Relaxed structures from a DFT study of these cases:
- a 2-atom Rh cluster on bare α-MoO3(010)
- a single Rh adatom on bare α-MoO3(010)
- a 3-atom Rh cluster on bare α-MoO3(010)
- a 4-atom Rh cluster on bare α-MoO3(010)
- a 5-atom Rh cluster on bare α-MoO3(010)
- a 6-atom Rh cluster on bare α-MoO3(010)

They can include metastable forms and reference structures, such as a clean host or a free molecule. Learned potentials proposed many of the starting structures, and made any amorphous part.

A slab (Mo18O54Rh4), relaxed in PBEsol with the first 27 atoms held:
76
Lattice="11.0355 0 0 0 11.7096 0 0 0 24.7" pbc="T T F"
O 2.754 3.767 2
O 6.432 3.767 2
O 10.111 3.767 2
O 2.754 7.671 2
O 6.432 7.671 2
O 10.111 7.671 2
O 2.754 11.574 2
O 6.432 11.574 2
O 10.111 11.574 2
Mo 2.754 3.602 3.657
Mo 6.432 3.602 3.657
Mo 10.111 3.602 3.657
Mo 2.754 7.505 3.657
Mo 6.432 7.505 3.657
Mo 10.111 7.505 3.657
Mo 2.754 11.408 3.657
Mo 6.432 11.408 3.657
Mo 10.111 11.408 3.657
O 2.754 1.868 3.876
O 6.432 1.868 3.876
O 10.111 1.868 3.876
O 2.754 5.771 3.876
O 6.432 5.771 3.876
O 10.111 5.771 3.876
O 2.754 9.674 3.876
O 6.432 9.674 3.876
O 10.111 9.674 3.876
O 4.574 0.039 4.187
O 8.29 0.038 4.186
O 0.915 3.89 4.2
O 4.593 3.89 4.219
O 8.272 3.89 4.219
O 0.915 7.791 4.231
O 4.576 7.767 4.195
O 8.289 7.767 4.194
O 0.915 11.703 4.214
O 6.432 0.009 5.797
O 6.432 7.797 5.832
O 4.631 9.824 5.897
O 8.234 9.824 5.897
O 2.772 3.897 6.045
O 6.432 3.876 6.025
O 10.093 3.897 6.044
O 2.781 7.81 6.136
O 10.084 7.81 6.138
O 2.754 11.663 6.11
O 10.111 11.663 6.11
O 4.634 1.905 6.447
O 8.231 1.904 6.446
O 0.915 2.019 6.372
O 0.915 5.904 6.375
O 0.915 9.811 6.389
O 4.641 5.947 6.455
O 8.224 5.947 6.456
Mo 4.66 8.177 6.545
Mo 8.205 8.177 6.545
Mo 4.659 0.171 6.558
Mo 8.205 0.17 6.558
Mo 0.914 0.266 6.593
Mo 0.914 4.156 6.574
Mo 4.602 4.204 6.566
Mo 8.263 4.204 6.565
Mo 0.915 8.069 6.607
O 8.255 3.949 8.22
O 0.914 3.998 8.239
O 4.609 3.95 8.221
O 0.914 0.098 8.264
O 0.916 7.93 8.281
O 4.49 7.846 8.45
O 8.376 7.846 8.45
Rh 6.433 11.293 8.432
O 4.507 0.047 8.462
O 8.358 0.047 8.462
Rh 6.433 8.318 8.484
Rh 4.366 9.788 8.49
Rh 8.499 9.788 8.49

A slab (Mo18O54Rh4), relaxed in rev-vdW-DF2 with the first 27 atoms held:
76
Lattice="11.0355 0 0 0 11.7096 0 0 0 24.7" pbc="T T F"
O 2.754 3.767 2
O 6.432 3.767 2
O 10.111 3.767 2
O 2.754 7.671 2
O 6.432 7.671 2
O 10.111 7.671 2
O 2.754 11.574 2
O 6.432 11.574 2
O 10.111 11.574 2
Mo 2.754 3.602 3.657
Mo 6.432 3.602 3.657
Mo 10.111 3.602 3.657
Mo 2.754 7.505 3.657
Mo 6.432 7.505 3.657
Mo 10.111 7.505 3.657
Mo 2.754 11.408 3.657
Mo 6.432 11.408 3.657
Mo 10.111 11.408 3.657
O 2.754 1.868 3.876
O 6.432 1.868 3.876
O 10.111 1.868 3.876
O 2.754 5.771 3.876
O 6.432 5.771 3.876
O 10.111 5.771 3.876
O 2.754 9.674 3.876
O 6.432 9.674 3.876
O 10.111 9.674 3.876
O 4.574 0.041 4.2
O 8.29 0.04 4.2
O 0.915 3.893 4.221
O 4.593 3.893 4.237
O 8.272 3.893 4.237
O 0.915 7.795 4.249
O 4.576 7.771 4.205
O 8.288 7.771 4.205
O 0.915 11.708 4.236
O 6.432 11.708 5.84
O 6.432 7.785 5.873
O 4.636 9.82 5.944
O 8.228 9.82 5.943
O 2.772 3.883 6.095
O 6.432 3.861 6.069
O 10.093 3.883 6.094
O 2.78 7.801 6.174
O 10.085 7.801 6.173
O 2.755 11.652 6.159
O 10.11 11.653 6.159
O 0.915 2.014 6.419
O 0.914 5.9 6.412
O 0.915 9.808 6.422
O 4.636 1.905 6.489
O 8.228 1.905 6.489
O 4.641 5.941 6.484
O 8.224 5.941 6.483
Mo 4.658 0.164 6.617
Mo 8.206 0.163 6.617
Mo 0.915 4.148 6.638
Mo 4.603 4.193 6.628
Mo 8.262 4.192 6.628
Mo 4.659 8.166 6.6
Mo 8.206 8.166 6.599
Mo 0.914 0.255 6.656
Mo 0.914 8.062 6.661
O 0.914 0.092 8.336
O 0.914 4.006 8.311
O 4.618 3.963 8.295
O 8.247 3.963 8.295
O 0.914 7.938 8.344
O 4.485 0.052 8.524
O 8.38 0.052 8.524
O 4.467 7.811 8.505
O 8.399 7.811 8.504
Rh 6.433 11.294 8.519
Rh 6.433 8.283 8.565
Rh 4.344 9.77 8.568
Rh 8.522 9.77 8.568

A slab (Mo18O54Rh4, net moment 2 μB), relaxed in PBEsol with the first 27 atoms held:
76
Lattice="11.0355 0 0 0 11.7096 0 0 0 24.7" pbc="T T F"
O 2.754 3.767 2
O 6.432 3.767 2
O 10.111 3.767 2
O 2.754 7.671 2
O 6.432 7.671 2
O 10.111 7.671 2
O 2.754 11.574 2
O 6.432 11.574 2
O 10.111 11.574 2
Mo 2.754 3.602 3.657
Mo 6.432 3.602 3.657
Mo 10.111 3.602 3.657
Mo 2.754 7.505 3.657
Mo 6.432 7.505 3.657
Mo 10.111 7.505 3.657
Mo 2.754 11.408 3.657
Mo 6.432 11.408 3.657
Mo 10.111 11.408 3.657
O 2.754 1.868 3.876
O 6.432 1.868 3.876
O 10.111 1.868 3.876
O 2.754 5.771 3.876
O 6.432 5.771 3.876
O 10.111 5.771 3.876
O 2.754 9.674 3.876
O 6.432 9.674 3.876
O 10.111 9.674 3.876
O 4.567 3.894 4.216
O 8.254 3.898 4.169
O 4.57 7.773 4.206
O 8.268 7.783 4.162
O 0.919 11.673 4.225
O 4.587 11.69 4.186
O 8.276 11.691 4.182
O 0.93 3.837 4.262
O 0.951 7.801 4.288
O 10.044 3.922 5.819
O 10.083 7.816 5.802
O 6.456 0.009 6.009
O 6.48 7.829 6.038
O 10.086 11.67 6.038
O 2.767 0.027 6.067
O 6.448 3.866 6.066
O 2.708 3.771 6.241
O 0.913 5.801 6.162
O 2.811 7.746 6.238
O 4.639 1.998 6.404
O 8.304 2.028 6.432
Rh 2.869 5.737 6.405
O 8.274 5.888 6.423
O 4.619 9.805 6.378
O 0.767 1.929 6.469
O 4.814 5.892 6.523
O 0.887 9.712 6.506
O 8.302 9.754 6.463
Mo 4.594 0.158 6.587
Mo 8.282 0.24 6.583
Mo 0.703 3.712 6.622
Mo 8.285 4.121 6.6
Mo 0.778 7.935 6.572
Mo 8.352 8.004 6.619
Mo 0.911 11.686 6.632
Mo 4.647 3.928 6.729
Mo 4.731 8.052 6.696
O 8.288 0.072 8.249
O 0.972 0.004 8.295
O 4.586 0.051 8.252
Rh 1.038 5.685 8.334
O 4.734 3.831 8.388
O 8.137 3.987 8.39
O 1.072 7.684 8.438
O 8.245 7.836 8.403
O 4.823 8.024 8.363
O 0.958 3.738 8.535
Rh 10.052 4 8.523
Rh 10.152 7.572 8.472

A slab (Mo18O54Rh4, net moment 2 μB), relaxed in rev-vdW-DF2 with the first 27 atoms held:
76
Lattice="11.0355 0 0 0 11.7096 0 0 0 24.7" pbc="T T F"
O 2.754 3.767 2
O 6.432 3.767 2
O 10.111 3.767 2
O 2.754 7.671 2
O 6.432 7.671 2
O 10.111 7.671 2
O 2.754 11.574 2
O 6.432 11.574 2
O 10.111 11.574 2
Mo 2.754 3.602 3.657
Mo 6.432 3.602 3.657
Mo 10.111 3.602 3.657
Mo 2.754 7.505 3.657
Mo 6.432 7.505 3.657
Mo 10.111 7.505 3.657
Mo 2.754 11.408 3.657
Mo 6.432 11.408 3.657
Mo 10.111 11.408 3.657
O 2.754 1.868 3.876
O 6.432 1.868 3.876
O 10.111 1.868 3.876
O 2.754 5.771 3.876
O 6.432 5.771 3.876
O 10.111 5.771 3.876
O 2.754 9.674 3.876
O 6.432 9.674 3.876
O 10.111 9.674 3.876
O 4.568 3.899 4.235
O 8.255 3.904 4.178
O 4.57 7.775 4.224
O 8.268 7.789 4.17
O 0.919 11.677 4.241
O 4.588 11.693 4.207
O 8.276 11.697 4.198
O 0.931 3.845 4.279
O 0.951 7.8 4.307
O 10.078 7.799 5.848
O 10.04 3.921 5.86
O 2.766 0.02 6.119
O 6.462 0.001 6.058
O 6.454 3.856 6.102
O 6.482 7.828 6.078
O 10.089 11.659 6.08
O 0.904 5.799 6.219
O 2.713 3.757 6.287
O 2.818 7.748 6.289
O 4.648 1.989 6.442
O 4.62 9.802 6.423
O 0.76 1.923 6.498
O 8.312 2.024 6.475
Rh 2.876 5.734 6.462
O 8.274 5.89 6.479
O 0.888 9.707 6.54
O 8.305 9.759 6.499
Mo 8.286 0.228 6.647
O 4.833 5.883 6.585
Mo 0.775 7.925 6.629
Mo 4.6 0.138 6.654
Mo 0.7 3.708 6.674
Mo 8.28 4.113 6.663
Mo 8.348 8.001 6.681
Mo 0.914 11.681 6.696
Mo 4.654 3.904 6.796
Mo 4.737 8.041 6.768
O 4.593 0.054 8.327
O 8.294 0.078 8.323
O 0.966 0.006 8.367
Rh 1.057 5.687 8.42
O 4.835 8.033 8.443
O 4.745 3.804 8.463
O 8.116 3.979 8.454
O 1.092 7.707 8.504
O 8.22 7.861 8.47
O 0.984 3.715 8.59
Rh 10.057 3.962 8.605
Rh 10.154 7.615 8.565

A slab (Mo18O54Rh5, net moment 3 μB), relaxed in r2SCAN+rVV10 with the first 27 atoms held:
77
Lattice="11.0355 0 0 0 11.7096 0 0 0 24.7" pbc="T T F"
O 2.754 3.767 2
O 6.432 3.767 2
O 10.111 3.767 2
O 2.754 7.671 2
O 6.432 7.671 2
O 10.111 7.671 2
O 2.754 11.574 2
O 6.432 11.574 2
O 10.111 11.574 2
Mo 2.754 3.602 3.657
Mo 6.432 3.602 3.657
Mo 10.111 3.602 3.657
Mo 2.754 7.505 3.657
Mo 6.432 7.505 3.657
Mo 10.111 7.505 3.657
Mo 2.754 11.408 3.657
Mo 6.432 11.408 3.657
Mo 10.111 11.408 3.657
O 2.754 1.868 3.876
O 6.432 1.868 3.876
O 10.111 1.868 3.876
O 2.754 5.771 3.876
O 6.432 5.771 3.876
O 10.111 5.771 3.876
O 2.754 9.674 3.876
O 6.432 9.674 3.876
O 10.111 9.674 3.876
O 0.933 0.001 4.175
O 0.916 3.892 4.199
O 4.593 3.877 4.208
O 8.266 3.877 4.203
O 0.937 7.792 4.173
O 8.27 7.778 4.228
O 8.251 11.686 4.212
O 4.589 0.001 4.265
O 4.583 7.792 4.274
O 10.121 11.679 5.805
O 6.433 7.799 5.878
O 10.167 7.761 5.9
O 6.421 0.046 5.995
O 2.721 3.921 6.049
O 10.14 3.907 6.019
O 2.732 0.019 6.053
O 6.418 3.864 6.055
O 2.747 7.786 6.145
O 0.939 9.809 6.24
O 8.261 5.851 6.276
O 8.268 9.731 6.323
O 4.541 9.769 6.345
O 8.347 1.923 6.379
O 4.586 5.896 6.371
Mo 4.585 0.225 6.484
O 0.855 1.929 6.484
O 4.542 1.989 6.505
O 0.896 5.958 6.501
Mo 8.301 7.618 6.489
Mo 4.643 7.809 6.526
Mo 8.311 11.677 6.538
Mo 0.829 0.19 6.589
Mo 8.265 3.766 6.567
Mo 4.589 4.055 6.621
Mo 0.902 4.186 6.605
Mo 0.884 8.083 6.611
O 8.234 3.966 8.222
Rh 5.059 9.565 8.224
O 4.764 11.547 8.198
O 0.887 3.953 8.259
O 4.661 4.011 8.283
O 9.082 7.365 8.302
O 5.151 7.588 8.334
O 8.073 0.293 8.403
O 0.99 8.092 8.371
Rh 7.795 9.973 8.382
O 0.966 11.584 8.352
Rh 10.031 11.495 8.496
Rh 10.167 8.938 8.571
Rh 7.176 7.529 8.667

A slab (Mo18O54Rh5, net moment 1 μB), relaxed in r2SCAN+rVV10 with the first 27 atoms held:
77
Lattice="11.0355 0 0 0 11.7096 0 0 0 24.7" pbc="T T F"
O 2.754 3.767 2
O 6.432 3.767 2
O 10.111 3.767 2
O 2.754 7.671 2
O 6.432 7.671 2
O 10.111 7.671 2
O 2.754 11.574 2
O 6.432 11.574 2
O 10.111 11.574 2
Mo 2.754 3.602 3.657
Mo 6.432 3.602 3.657
Mo 10.111 3.602 3.657
Mo 2.754 7.505 3.657
Mo 6.432 7.505 3.657
Mo 10.111 7.505 3.657
Mo 2.754 11.408 3.657
Mo 6.432 11.408 3.657
Mo 10.111 11.408 3.657
O 2.754 1.868 3.876
O 6.432 1.868 3.876
O 10.111 1.868 3.876
O 2.754 5.771 3.876
O 6.432 5.771 3.876
O 10.111 5.771 3.876
O 2.754 9.674 3.876
O 6.432 9.674 3.876
O 10.111 9.674 3.876
O 0.943 3.856 4.235
O 8.256 3.873 4.16
O 0.946 7.828 4.215
O 4.575 7.774 4.244
O 8.253 7.837 4.167
O 0.917 11.694 4.224
O 4.589 11.676 4.225
O 8.271 11.697 4.208
O 4.581 3.875 4.254
O 10.073 3.922 5.842
O 10.078 7.829 5.831
O 0.766 5.907 5.931
O 8.312 5.934 5.94
O 10.112 11.639 6.023
O 2.699 0.019 6.084
O 6.504 3.879 6.131
O 6.456 7.744 6.103
O 6.48 11.684 6.059
O 2.753 7.732 6.244
O 2.74 3.739 6.254
O 4.668 1.942 6.435
Rh 2.702 5.731 6.371
O 4.596 9.739 6.423
O 0.767 2.03 6.508
O 8.351 2.035 6.451
O 4.671 5.813 6.503
O 0.871 9.678 6.506
O 8.294 9.698 6.482
Mo 4.601 0.015 6.645
Mo 0.891 0.262 6.602
Mo 8.279 0.295 6.59
Mo 8.335 4.283 6.598
Mo 8.333 7.97 6.622
Mo 4.7 3.772 6.745
Mo 0.762 4.103 6.667
Mo 4.693 7.948 6.72
Mo 0.746 7.957 6.667
O 8.292 0.067 8.246
O 0.887 0.015 8.252
O 4.603 11.702 8.302
O 4.778 3.783 8.407
O 4.784 7.899 8.383
O 0.984 3.833 8.54
O 8.088 3.886 8.474
Rh 10.062 7.407 8.544
O 0.973 7.775 8.545
O 8.117 7.836 8.496
Rh 10.058 4.264 8.594
Rh 1.072 5.795 8.555
Rh 8.027 5.836 8.562

A slab (Mo18O54Rh5, net moment 1 μB), relaxed in PBEsol with the first 27 atoms held:
77
Lattice="11.0355 0 0 0 11.7096 0 0 0 24.7" pbc="T T F"
O 2.754 3.767 2
O 6.432 3.767 2
O 10.111 3.767 2
O 2.754 7.671 2
O 6.432 7.671 2
O 10.111 7.671 2
O 2.754 11.574 2
O 6.432 11.574 2
O 10.111 11.574 2
Mo 2.754 3.602 3.657
Mo 6.432 3.602 3.657
Mo 10.111 3.602 3.657
Mo 2.754 7.505 3.657
Mo 6.432 7.505 3.657
Mo 10.111 7.505 3.657
Mo 2.754 11.408 3.657
Mo 6.432 11.408 3.657
Mo 10.111 11.408 3.657
O 2.754 1.868 3.876
O 6.432 1.868 3.876
O 10.111 1.868 3.876
O 2.754 5.771 3.876
O 6.432 5.771 3.876
O 10.111 5.771 3.876
O 2.754 9.674 3.876
O 6.432 9.674 3.876
O 10.111 9.674 3.876
O 0.92 3.88 4.19
O 4.593 3.878 4.218
O 8.265 3.87 4.191
O 0.951 7.794 4.197
O 8.274 7.782 4.196
O 0.932 11.697 4.172
O 8.246 11.693 4.216
O 4.575 7.782 4.29
O 4.584 11.699 4.273
O 6.473 7.809 5.844
O 10.107 11.691 5.792
O 10.152 7.749 5.854
O 6.404 0.079 5.987
O 10.144 3.89 6.022
O 2.729 3.948 6.058
O 6.422 3.881 6.063
O 2.714 11.702 6.078
O 8.274 5.85 6.255
O 2.748 7.802 6.312
O 8.217 9.77 6.32
O 8.332 1.937 6.369
O 0.906 9.797 6.354
O 4.591 9.761 6.431
Mo 8.297 0.044 6.497
Mo 4.563 0.232 6.455
O 0.864 1.894 6.531
O 4.528 2 6.481
O 0.879 5.933 6.524
O 4.647 5.923 6.466
Mo 8.311 7.653 6.507
Mo 0.796 0.137 6.62
Mo 8.272 3.846 6.558
Mo 4.592 4.034 6.619
Mo 0.906 4.146 6.617
Mo 4.705 7.787 6.629
Mo 0.881 8.024 6.641
O 8.255 3.977 8.221
O 4.734 11.599 8.199
O 0.893 3.929 8.276
O 4.642 3.968 8.285
Rh 5.085 9.678 8.315
Rh 7.734 10.034 8.336
O 8.042 0.287 8.411
O 8.583 7.218 8.398
O 0.725 8.032 8.403
Rh 9.865 8.725 8.434
O 0.816 11.553 8.407
Rh 9.929 11.412 8.471
O 4.735 7.711 8.552
Rh 6.723 7.691 8.551

A slab (Mo18O54Rh5, net moment 1 μB), relaxed in rev-vdW-DF2 with the first 27 atoms held:
77
Lattice="11.0355 0 0 0 11.7096 0 0 0 24.7" pbc="T T F"
O 2.754 3.767 2
O 6.432 3.767 2
O 10.111 3.767 2
O 2.754 7.671 2
O 6.432 7.671 2
O 10.111 7.671 2
O 2.754 11.574 2
O 6.432 11.574 2
O 10.111 11.574 2
Mo 2.754 3.602 3.657
Mo 6.432 3.602 3.657
Mo 10.111 3.602 3.657
Mo 2.754 7.505 3.657
Mo 6.432 7.505 3.657
Mo 10.111 7.505 3.657
Mo 2.754 11.408 3.657
Mo 6.432 11.408 3.657
Mo 10.111 11.408 3.657
O 2.754 1.868 3.876
O 6.432 1.868 3.876
O 10.111 1.868 3.876
O 2.754 5.771 3.876
O 6.432 5.771 3.876
O 10.111 5.771 3.876
O 2.754 9.674 3.876
O 6.432 9.674 3.876
O 10.111 9.674 3.876
O 0.92 3.886 4.209
O 4.594 3.882 4.233
O 8.265 3.873 4.206
O 0.949 7.798 4.211
O 8.275 7.79 4.209
O 0.931 11.702 4.179
O 8.246 11.697 4.232
O 4.576 7.787 4.299
O 4.584 11.702 4.291
O 10.111 11.678 5.832
O 6.474 7.814 5.883
O 10.153 7.753 5.896
O 6.401 0.064 6.028
O 10.143 3.89 6.046
O 2.729 3.945 6.101
O 6.421 3.874 6.104
O 2.713 11.695 6.109
O 8.276 5.844 6.286
O 2.744 7.8 6.324
O 8.336 1.932 6.401
O 0.904 9.801 6.407
O 8.22 9.765 6.376
Mo 8.297 0.052 6.548
Mo 4.561 0.217 6.515
O 4.527 1.994 6.516
O 4.649 5.916 6.485
O 4.588 9.76 6.484
O 0.866 1.903 6.558
Mo 8.274 3.868 6.609
O 0.878 5.931 6.553
Mo 8.314 7.667 6.564
Mo 0.799 0.136 6.673
Mo 4.592 4.023 6.678
Mo 0.903 4.135 6.671
Mo 4.708 7.78 6.671
Mo 0.888 8.015 6.688
O 0.878 3.937 8.34
O 8.269 3.973 8.282
O 4.714 11.624 8.273
O 4.643 3.98 8.353
O 8.579 7.191 8.448
Rh 5.009 9.668 8.408
Rh 7.708 10.024 8.426
O 8.003 0.301 8.461
O 0.743 8.004 8.455
Rh 9.857 8.723 8.537
O 0.824 11.578 8.469
O 4.685 7.679 8.598
Rh 6.697 7.659 8.622
Rh 9.914 11.448 8.555

A slab (Mo18O54Rh5, net moment 1 μB), relaxed in PBEsol with the first 27 atoms held:
77
Lattice="11.0355 0 0 0 11.7096 0 0 0 24.7" pbc="T T F"
O 2.754 3.767 2
O 6.432 3.767 2
O 10.111 3.767 2
O 2.754 7.671 2
O 6.432 7.671 2
O 10.111 7.671 2
O 2.754 11.574 2
O 6.432 11.574 2
O 10.111 11.574 2
Mo 2.754 3.602 3.657
Mo 6.432 3.602 3.657
Mo 10.111 3.602 3.657
Mo 2.754 7.505 3.657
Mo 6.432 7.505 3.657
Mo 10.111 7.505 3.657
Mo 2.754 11.408 3.657
Mo 6.432 11.408 3.657
Mo 10.111 11.408 3.657
O 2.754 1.868 3.876
O 6.432 1.868 3.876
O 10.111 1.868 3.876
O 2.754 5.771 3.876
O 6.432 5.771 3.876
O 10.111 5.771 3.876
O 2.754 9.674 3.876
O 6.432 9.674 3.876
O 10.111 9.674 3.876
O 0.947 3.85 4.248
O 4.582 3.866 4.245
O 8.258 3.866 4.155
O 0.941 7.827 4.209
O 4.575 7.77 4.227
O 8.252 7.829 4.172
O 0.92 11.69 4.219
O 4.588 11.673 4.217
O 8.269 11.692 4.199
O 10.077 3.909 5.827
O 10.072 7.832 5.821
O 0.74 5.901 5.904
O 8.319 5.908 5.948
O 10.108 11.669 6.013
O 2.707 0.013 6.096
O 6.505 3.877 6.125
O 6.459 7.739 6.111
O 6.472 11.684 6.06
O 2.728 7.753 6.216
O 2.763 3.771 6.264
Rh 2.664 5.759 6.358
O 4.599 9.717 6.429
O 4.658 1.907 6.45
O 0.791 2.041 6.518
O 8.34 2.035 6.467
O 4.628 5.816 6.482
O 0.851 9.692 6.514
O 8.3 9.691 6.507
Mo 0.891 0.237 6.601
Mo 8.273 0.274 6.59
Mo 0.779 4.075 6.628
Mo 8.34 4.24 6.587
Mo 8.325 7.947 6.611
Mo 0.742 7.952 6.645
Mo 4.596 11.649 6.633
Mo 4.714 3.709 6.73
Mo 4.68 7.889 6.721
O 8.28 0.051 8.25
O 0.887 0.013 8.257
O 4.605 11.675 8.295
O 4.796 3.778 8.395
O 4.757 7.879 8.388
O 0.982 3.874 8.526
O 8.124 3.89 8.487
Rh 1.065 5.822 8.51
Rh 8.058 5.832 8.54
Rh 10.074 7.401 8.528
O 0.969 7.785 8.535
O 8.141 7.809 8.504
Rh 10.072 4.256 8.571

A slab (Mo18O54Rh5, net moment 1 μB), relaxed in rev-vdW-DF2 with the first 27 atoms held:
77
Lattice="11.0355 0 0 0 11.7096 0 0 0 24.7" pbc="T T F"
O 2.754 3.767 2
O 6.432 3.767 2
O 10.111 3.767 2
O 2.754 7.671 2
O 6.432 7.671 2
O 10.111 7.671 2
O 2.754 11.574 2
O 6.432 11.574 2
O 10.111 11.574 2
Mo 2.754 3.602 3.657
Mo 6.432 3.602 3.657
Mo 10.111 3.602 3.657
Mo 2.754 7.505 3.657
Mo 6.432 7.505 3.657
Mo 10.111 7.505 3.657
Mo 2.754 11.408 3.657
Mo 6.432 11.408 3.657
Mo 10.111 11.408 3.657
O 2.754 1.868 3.876
O 6.432 1.868 3.876
O 10.111 1.868 3.876
O 2.754 5.771 3.876
O 6.432 5.771 3.876
O 10.111 5.771 3.876
O 2.754 9.674 3.876
O 6.432 9.674 3.876
O 10.111 9.674 3.876
O 8.256 3.873 4.172
O 0.943 7.828 4.225
O 8.254 7.834 4.182
O 0.919 11.694 4.237
O 4.589 11.678 4.238
O 8.271 11.697 4.217
O 0.943 3.853 4.251
O 4.583 3.875 4.267
O 4.577 7.773 4.251
O 10.073 3.909 5.872
O 10.077 7.819 5.87
O 0.762 5.892 5.957
O 8.318 5.919 5.991
O 2.708 0.015 6.14
O 6.459 7.744 6.15
O 10.111 11.641 6.064
O 6.476 11.68 6.107
O 6.503 3.867 6.182
O 2.745 3.74 6.284
O 2.745 7.743 6.273
Rh 2.699 5.74 6.418
O 4.662 1.918 6.488
O 8.353 2.029 6.507
O 4.675 5.812 6.544
O 4.598 9.732 6.472
O 8.3 9.703 6.54
O 0.769 2.022 6.561
Mo 8.333 4.25 6.648
O 0.871 9.69 6.556
Mo 0.891 0.223 6.668
Mo 8.279 0.268 6.656
Mo 0.766 4.066 6.697
Mo 0.747 7.945 6.709
Mo 8.329 7.954 6.672
Mo 4.601 11.689 6.697
Mo 4.7 3.746 6.799
Mo 4.691 7.916 6.783
O 0.889 0.012 8.335
O 8.285 0.059 8.327
O 4.608 11.687 8.368
O 4.771 3.772 8.474
O 8.095 3.886 8.549
O 4.775 7.899 8.46
O 1 3.845 8.593
Rh 1.071 5.814 8.598
Rh 8.043 5.845 8.625
Rh 10.069 7.442 8.619
O 0.986 7.796 8.606
O 8.114 7.845 8.568
Rh 10.067 4.228 8.654

A slab (Mo18O54Rh6), relaxed in r2SCAN+rVV10 with the first 27 atoms held:
78
Lattice="11.0355 0 0 0 11.7096 0 0 0 24.7" pbc="T T F"
O 2.754 3.767 2
O 6.432 3.767 2
O 10.111 3.767 2
O 2.754 7.671 2
O 6.432 7.671 2
O 10.111 7.671 2
O 2.754 11.574 2
O 6.432 11.574 2
O 10.111 11.574 2
Mo 2.754 3.602 3.657
Mo 6.432 3.602 3.657
Mo 10.111 3.602 3.657
Mo 2.754 7.505 3.657
Mo 6.432 7.505 3.657
Mo 10.111 7.505 3.657
Mo 2.754 11.408 3.657
Mo 6.432 11.408 3.657
Mo 10.111 11.408 3.657
O 2.754 1.868 3.876
O 6.432 1.868 3.876
O 10.111 1.868 3.876
O 2.754 5.771 3.876
O 6.432 5.771 3.876
O 10.111 5.771 3.876
O 2.754 9.674 3.876
O 6.432 9.674 3.876
O 10.111 9.674 3.876
O 0.912 3.884 4.18
O 4.6 3.9 4.172
O 8.269 3.931 4.228
O 0.927 7.835 4.246
O 4.59 7.801 4.214
O 8.257 7.825 4.191
O 0.93 11.688 4.224
O 4.592 11.695 4.208
O 8.261 11.67 4.23
O 10.072 7.874 5.82
O 10.134 11.67 5.842
O 8.3 1.983 6.038
O 6.416 3.847 5.992
O 2.765 3.936 5.953
O 10.128 3.872 5.953
O 0.863 5.918 6.061
O 2.752 7.786 6.099
O 6.468 7.841 6.095
O 2.724 11.64 6.127
O 6.44 11.676 6.085
O 8.27 5.942 6.24
O 0.949 1.998 6.296
O 4.561 1.989 6.335
O 4.637 5.924 6.356
O 4.592 9.818 6.39
Mo 8.327 0.325 6.486
Mo 4.598 4.18 6.547
Mo 8.281 4.198 6.507
Mo 0.869 0.296 6.568
Mo 4.595 0.259 6.609
Mo 0.931 4.209 6.578
Mo 0.826 7.966 6.571
Mo 4.573 8.076 6.608
Mo 8.309 8.066 6.617
O 0.842 9.709 6.617
O 8.348 9.83 6.624
O 4.58 3.992 8.205
O 4.62 0.145 8.275
O 8.009 0.65 8.306
O 1.731 3.714 8.299
O 7.509 4.446 8.29
O 4.574 7.906 8.269
O 0.92 0.229 8.358
O 1.134 7.538 8.371
O 8.221 7.797 8.384
Rh 10.003 0.594 8.452
Rh 10.172 7.489 8.487
Rh 8.455 2.718 8.679
Rh 10.905 3.121 8.664
Rh 9.378 5.008 8.672
Rh 0.803 5.448 8.717

A slab (Mo18O54Rh6), relaxed in r2SCAN+rVV10 with the first 27 atoms held:
78
Lattice="11.0355 0 0 0 11.7096 0 0 0 24.7" pbc="T T F"
O 2.754 3.767 2
O 6.432 3.767 2
O 10.111 3.767 2
O 2.754 7.671 2
O 6.432 7.671 2
O 10.111 7.671 2
O 2.754 11.574 2
O 6.432 11.574 2
O 10.111 11.574 2
Mo 2.754 3.602 3.657
Mo 6.432 3.602 3.657
Mo 10.111 3.602 3.657
Mo 2.754 7.505 3.657
Mo 6.432 7.505 3.657
Mo 10.111 7.505 3.657
Mo 2.754 11.408 3.657
Mo 6.432 11.408 3.657
Mo 10.111 11.408 3.657
O 2.754 1.868 3.876
O 6.432 1.868 3.876
O 10.111 1.868 3.876
O 2.754 5.771 3.876
O 6.432 5.771 3.876
O 10.111 5.771 3.876
O 2.754 9.674 3.876
O 6.432 9.674 3.876
O 10.111 9.674 3.876
O 0.924 3.842 4.2
O 8.232 3.871 4.187
O 4.604 7.791 4.233
O 8.263 7.8 4.151
O 0.922 11.642 4.23
O 4.594 11.68 4.246
O 8.265 11.674 4.215
O 4.58 3.847 4.345
O 0.942 7.777 4.279
O 10.041 3.909 5.847
O 10.083 7.8 5.865
O 2.848 7.797 6.005
O 10.059 11.587 6.04
O 2.771 0 6.122
O 2.629 3.801 6.111
Rh 2.794 5.796 6.132
O 8.22 5.902 6.128
O 6.475 11.701 6.103
O 6.467 3.875 6.229
O 0.812 5.834 6.211
O 4.784 5.896 6.177
O 6.568 7.8 6.244
O 0.779 1.855 6.286
O 8.325 2.021 6.394
Mo 0.861 7.825 6.513
O 0.916 9.661 6.503
O 4.666 9.765 6.496
Mo 8.293 0.273 6.618
O 4.62 2.048 6.626
Mo 4.601 3.931 6.615
Mo 8.308 4.172 6.648
Mo 4.761 7.985 6.622
Mo 0.912 11.632 6.619
Mo 4.594 0.11 6.68
Mo 0.689 3.636 6.66
Mo 8.457 7.873 6.805
O 8.347 9.609 6.77
O 4.149 4.399 8.246
O 0.899 0.03 8.28
O 8.364 0.181 8.295
O 1.482 7.538 8.319
O 4.511 7.665 8.279
O 4.525 11.703 8.334
O 0.877 3.113 8.489
O 7.977 3.759 8.488
Rh 9.894 3.206 8.559
Rh 2.849 5.993 8.553
Rh 10.558 7.529 8.626
O 8.52 7.562 8.639
Rh 0.553 5.083 8.683
Rh 8.994 5.525 8.669
